Relaxed surfaces of BeSi30N40 (Pm)

Miller indices refer to the conventional cell with roughly a = 7.6 Å, b = 14.6 Å, c = 7.6 Å, beta = 120.0°. A slab's termination, or an adsorbate's site, needn't be the most stable one. Unless it was free, the lattice is the bulk crystal's, which may come from another functional.

A (001) slab (2 Be, 80 N and 60 Si atoms), relaxed in r2SCAN with the first 56 atoms held:
142
Lattice="7.6302 0 0 0 14.4694 0 0 0 26.9433" pbc="T T F"
Si 6.813 0 11.285
Si 2.45 2.882 11.911
Si 2.431 5.784 11.917
Si 2.431 8.685 11.917
Si 2.45 11.587 11.911
Si 2.509 0 11.956
Si 5.424 2.827 12.265
Si 5.414 5.77 12.282
Si 5.414 8.699 12.282
Si 5.424 11.642 12.265
N 6.323 1.35 12.666
N 6.256 4.304 12.724
N 6.248 7.235 12.737
N 6.256 10.165 12.724
N 6.323 13.119 12.666
N 1.021 5.787 12.935
N 1.021 8.682 12.935
N 1.086 0 13.029
N 3.777 0 13.05
N 1.054 2.898 12.95
N 3.835 2.871 12.957
N 3.817 5.78 12.96
N 3.817 8.69 12.96
N 1.054 11.571 12.95
N 3.835 11.598 12.957
Be 5.367 0 13.247
Si 0.211 4.337 13.438
Si 0.208 7.235 13.441
Si 0.211 10.133 13.438
Si 0.257 1.457 13.472
Si 0.257 13.012 13.472
Si 3.488 0 14.702
Si 3.594 2.896 14.673
Si 3.608 5.788 14.68
Si 3.608 8.681 14.68
Si 3.594 11.573 14.673
N 5.226 0 15.197
N 2.75 1.483 15.2
N 7.585 1.47 15.158
N 0.001 4.338 15.161
N 2.789 4.345 15.18
N 0.005 7.235 15.164
N 2.794 7.235 15.183
N 0.001 10.131 15.161
N 2.789 10.124 15.18
N 2.75 12.987 15.2
N 7.585 13 15.158
N 5.18 2.893 15.386
N 5.197 5.787 15.387
N 5.197 8.683 15.387
N 5.18 11.576 15.386
Si 6.005 1.448 15.848
Si 6.036 4.338 15.841
Si 6.04 7.235 15.843
Si 6.036 10.131 15.841
Si 6.005 13.021 15.848
Si 3.687 11.534 7.302
Si 7.511 11.613 7.852
N 3.865 1.415 8.441
N 3.885 4.368 8.521
N 3.867 7.321 8.518
N 3.873 12.89 8.474
N 6.702 1.433 8.632
Si 7.497 2.871 8.641
N 6.674 4.327 8.644
N 3.87 10.236 8.551
N 6.682 10.171 8.635
N 1.538 11.577 8.61
N 6.73 12.988 8.645
Si 7.469 5.784 8.733
N 6.667 7.24 8.664
Si 7.447 8.719 8.709
N 1.521 14.461 8.708
N 1.489 2.896 8.777
N 1.468 5.79 8.796
N 1.458 8.686 8.783
Si 7.519 14.434 9.073
Si 2.42 1.426 9.167
Si 2.42 4.336 9.199
Si 2.405 7.238 9.201
Si 2.319 10.143 9.232
Si 2.342 13.032 9.203
Si 5.096 1.454 9.472
Si 5.201 12.997 9.502
Si 5.096 4.324 9.586
Si 5.083 7.235 9.577
Si 5.202 10.157 9.604
N 5.284 14.457 10.415
N 5.309 2.86 10.537
N 5.338 5.785 10.545
N 5.3 8.699 10.542
N 5.261 11.604 10.552
N 2.383 1.431 10.962
N 2.387 4.336 10.969
N 2.384 7.237 10.967
N 2.388 10.135 10.958
N 2.392 13.031 10.952
Si 1.353 1.462 16.239
Si 1.386 4.343 16.22
Si 1.391 7.244 16.218
Si 1.382 10.128 16.232
Si 1.346 12.994 16.242
N 1.514 0.001 17.165
N 1.394 2.902 17.199
N 1.428 5.79 17.173
N 1.428 8.677 17.184
N 1.402 11.566 17.203
N 6.129 1.438 17.545
N 6.176 10.144 17.543
N 6.109 13.034 17.513
N 6.09 4.333 17.571
N 6.101 7.238 17.565
Si 6.28 2.865 18.528
Si 6.281 5.798 18.523
Si 6.237 8.723 18.522
Si 5.862 14.421 18.491
Si 6.058 11.604 18.559
N 4.117 0.11 18.748
Si 2.323 14.362 18.725
Si 1.346 5.79 18.942
Si 1.314 2.875 18.984
Si 1.315 8.697 18.967
Si 1.306 11.604 18.984
N 4.583 11.639 19.347
N 2.264 4.344 19.387
Si 3.893 4.382 19.444
N 4.697 5.831 19.438
N 2.239 7.233 19.399
Si 3.869 7.284 19.404
N 4.634 8.735 19.37
N 2.174 10.129 19.445
Si 3.828 10.254 19.449
N 2.206 1.51 19.509
Si 3.849 1.553 19.477
N 4.734 2.952 19.495
N 7.492 5.742 19.613
N 7.447 8.647 19.617
N 7.368 11.677 19.604
N 1.758 13.109 19.624
N 7.457 2.891 19.655
N 6.693 14.441 19.927
Be 0.119 13.275 20.031

A (10-1) slab (2 Be, 80 N and 60 Si atoms), relaxed in r2SCAN with the first 56 atoms held:
142
Lattice="7.6332 0 0 0 14.4694 0 0 0 26.4144" pbc="T T F"
Si 6.111 0 11.116
Si 6.043 2.882 11.087
Si 6.039 5.784 11.068
Si 6.039 8.685 11.068
Si 6.043 11.587 11.087
N 5.19 1.43 11.518
N 5.196 4.335 11.525
N 5.198 7.235 11.523
N 5.196 10.135 11.525
N 5.19 13.04 11.518
N 0.059 0 11.667
N 2.784 2.893 11.715
N 0.002 5.78 11.747
N 2.793 5.787 11.729
N 0.002 8.69 11.747
N 2.793 8.683 11.729
N 2.784 11.576 11.715
N 2.643 0 11.849
N 0.008 2.871 11.764
N 0.008 11.598 11.764
Si 3.597 1.448 12.199
Si 3.606 4.338 12.229
Si 3.61 7.235 12.231
Si 3.606 10.131 12.229
Si 3.597 13.021 12.199
Be 1.025 0 12.945
Si 0.203 2.827 13.486
Si 0.213 5.77 13.469
Si 0.213 8.699 13.469
Si 0.203 11.642 13.486
N 3.789 1.47 13.912
N 3.789 13 13.912
N 1.016 4.304 13.977
N 3.814 4.338 13.95
N 1.024 7.235 13.964
N 3.819 7.235 13.952
N 3.814 10.131 13.95
N 1.016 10.165 13.977
N 1 1.35 14.064
N 1 13.119 14.064
N 6.172 0 14.187
N 6.242 2.887 14.158
N 6.258 5.785 14.176
N 6.258 8.684 14.176
N 6.242 11.582 14.158
Si 5.364 1.456 14.584
Si 5.413 4.34 14.627
Si 5.416 7.235 14.63
Si 5.413 10.129 14.627
Si 5.364 13.014 14.584
Si 2.479 1.457 15.016
Si 2.427 4.337 14.994
Si 2.428 7.235 14.989
Si 2.427 10.133 14.994
Si 2.479 13.012 15.016
Si 0.048 0 15.178
N 0.153 1.397 7.334
N 4.973 1.483 7.344
N 0.068 4.326 7.306
N 0.072 7.235 7.315
N 0.068 10.143 7.306
N 4.973 12.986 7.344
N 0.153 13.072 7.334
Si 4.124 2.89 7.394
N 4.928 4.344 7.373
N 4.915 7.235 7.374
N 4.928 10.126 7.373
Si 4.124 11.579 7.394
Si 4.12 5.785 7.538
Si 4.12 8.684 7.538
N 2.508 2.904 7.599
N 2.508 11.566 7.599
N 2.491 5.787 7.652
N 2.491 8.683 7.652
N 2.661 0 7.778
Si 4.343 0 7.895
Si 1.622 1.425 8.012
Si 1.526 4.331 8.006
Si 1.524 7.235 8.023
Si 1.526 10.138 8.006
Si 1.622 13.044 8.012
Si 6.502 1.505 8.302
Si 6.466 7.235 8.35
Si 6.502 12.965 8.302
Si 6.477 4.341 8.363
Si 6.477 10.129 8.363
N 5.932 0 9.216
N 6.237 2.898 9.349
N 6.148 5.789 9.319
N 6.148 8.68 9.319
N 6.237 11.571 9.349
N 1.526 1.47 9.758
N 1.454 4.342 9.769
N 1.455 7.235 9.78
N 1.454 10.128 9.769
N 1.526 12.999 9.758
Si 1.38 0 10.615
Si 1.385 2.9 10.71
Si 1.396 5.786 10.716
Si 1.396 8.683 10.716
Si 1.385 11.57 10.71
N 2.384 2.894 15.95
N 2.369 5.786 15.929
N 2.369 8.683 15.929
N 2.384 11.575 15.95
N 2.534 0 15.976
N 5.198 1.485 16.3
N 5.198 12.985 16.3
N 5.345 4.325 16.384
N 5.302 7.235 16.366
N 5.345 10.144 16.384
Si 5.069 0 17.131
Si 5.05 5.784 17.342
Si 5.05 8.686 17.342
Si 5.076 2.869 17.374
Si 5.076 11.6 17.374
Si 2.259 0 17.738
Si 2.323 2.858 17.725
Si 2.35 5.773 17.698
Si 2.35 8.696 17.698
Si 2.323 11.612 17.725
N 1.363 1.425 18.139
N 1.39 4.329 18.088
N 1.411 7.235 18.09
N 1.39 10.14 18.088
N 1.363 13.044 18.139
Si 7.385 4.292 18.162
Si 7.417 7.235 18.206
Si 7.385 10.178 18.162
N 3.837 0 18.344
N 6.615 2.835 18.344
N 6.615 5.781 18.286
N 6.615 8.689 18.286
N 6.615 11.634 18.344
N 6.351 0 18.427
N 3.809 2.826 18.394
N 3.814 5.765 18.384
N 3.814 8.705 18.384
N 3.809 11.643 18.394
Si 7.447 1.377 18.894
Si 7.447 13.092 18.894
Be 4.958 0 19.331

A (100) slab (2 Be, 80 N and 60 Si atoms), relaxed in r2SCAN with the first 60 atoms held:
142
Lattice="7.6336 0 0 0 14.4694 0 0 0 25.8487" pbc="T T F"
Si 5.227 1.448 10.745
Si 5.227 13.021 10.745
Si 5.206 4.338 10.768
Si 5.206 7.235 10.773
Si 5.206 10.131 10.768
Si 2.222 4.337 11.131
Si 2.227 7.235 11.129
Si 2.222 10.133 11.131
Si 2.229 1.457 11.187
Si 2.229 13.012 11.187
N 1.379 2.898 11.617
N 1.382 5.787 11.581
N 1.382 8.682 11.581
N 1.379 11.571 11.617
N 1.431 0 11.684
N 6.614 1.43 11.784
N 3.841 1.47 11.768
N 3.82 4.338 11.81
N 6.612 4.335 11.792
N 3.821 7.235 11.815
N 6.614 7.235 11.794
N 3.82 10.131 11.81
N 6.612 10.135 11.792
N 3.841 13 11.768
N 6.614 13.04 11.784
Si 7.414 2.882 12.306
Si 7.429 5.784 12.293
Si 7.429 8.685 12.293
Si 7.414 11.587 12.306
Si 7.424 0 12.38
Si 4.047 1.456 13.469
Si 4.034 4.34 13.532
Si 4.033 7.235 13.537
Si 4.034 10.129 13.532
Si 4.047 13.014 13.469
N 0.104 0 14.025
N 4.796 0 13.97
N 4.855 2.887 14.015
N 7.628 2.871 14.029
N 0.006 5.78 14.015
N 4.847 5.785 14.038
N 0.006 8.69 14.015
N 4.847 8.684 14.038
N 4.855 11.582 14.015
N 7.628 11.598 14.029
N 2.479 1.483 14.21
N 2.443 4.345 14.234
N 2.443 7.235 14.24
N 2.443 10.124 14.234
N 2.479 12.987 14.21
Si 1.679 0 14.601
Si 1.601 2.896 14.678
Si 1.601 5.788 14.694
Si 1.601 8.681 14.694
Si 1.601 11.573 14.678
Si 6.235 2.827 15.059
Si 6.254 5.77 15.059
Si 6.254 8.699 15.059
Si 6.235 11.642 15.059
Be 7.114 0 15.501
Si 0.201 1.495 6.578
Si 0.201 12.974 6.578
N 0.879 0 7.223
N 3.894 0 7.394
N 1.044 2.885 7.439
N 3.761 5.64 7.371
N 3.761 8.829 7.371
N 1.044 11.584 7.439
N 3.843 2.382 7.495
N 3.843 12.088 7.495
N 6.389 1.461 7.63
Si 0.198 4.28 7.589
N 6.182 4.3 7.629
N 0.946 5.786 7.597
Si 0.136 7.235 7.608
N 6.134 7.235 7.63
N 0.946 8.683 7.597
Si 0.198 10.19 7.589
N 6.182 10.169 7.629
N 6.389 13.008 7.63
Si 5.543 0 7.925
Si 5.235 5.744 8.044
Si 5.235 8.726 8.044
Si 5.359 2.775 8.055
Si 5.359 11.694 8.055
Si 2.491 2.755 8.396
Si 2.555 5.746 8.45
Si 2.555 8.724 8.45
Si 2.491 11.714 8.396
Si 1.089 0 8.939
Be 3.435 0 8.966
N 2.274 1.307 9.438
N 2.366 4.258 9.396
N 2.386 7.235 9.405
N 2.366 10.212 9.396
N 2.274 13.163 9.438
N 5.076 0 9.761
N 5.288 2.893 9.823
N 5.264 5.785 9.82
N 5.264 8.684 9.82
N 5.288 11.576 9.823
Si 4.924 0 15.715
N 6.171 4.295 16.001
N 6.205 7.235 15.99
N 6.171 10.175 16.001
N 6.09 1.34 16.063
N 6.09 13.13 16.063
N 1.229 0 16.326
N 1.4 2.901 16.385
N 1.518 5.789 16.439
N 1.518 8.681 16.439
N 1.4 11.569 16.385
Si 1.248 1.462 17.365
Si 1.21 4.327 17.385
Si 1.205 7.235 17.413
Si 1.21 10.142 17.385
Si 1.248 13.008 17.365
Si 3.75 0 17.706
Si 6.18 4.341 17.773
Si 6.16 7.235 17.753
Si 6.18 10.128 17.773
Si 6.226 1.437 17.957
Si 6.226 13.032 17.957
N 2.869 1.408 18.108
N 5.195 5.785 18.122
N 5.195 8.684 18.122
N 2.869 13.061 18.108
Si 3.565 5.777 18.208
Si 3.565 8.693 18.208
Si 3.631 2.858 18.286
N 5.265 2.893 18.26
N 2.796 4.297 18.317
N 2.796 10.172 18.317
Si 3.631 11.611 18.286
N 5.265 11.576 18.26
N 5.312 0 18.391
N 2.772 7.235 18.37
N 0.102 1.478 18.496
N 0.006 4.372 18.455
N 7.61 7.235 18.455
N 0.006 10.097 18.455
N 0.102 12.991 18.496
